Relaxed crystal structures

GaSb (F-43m), no spin, relaxed in r2SCAN+rVV10:
{"group": "F-43m", "cell": {"a": 6.104}, "sites": [["Ga", "4a", 0, 0, 0], ["Sb", "4c", 0.25, 0.25, 0.25]]}
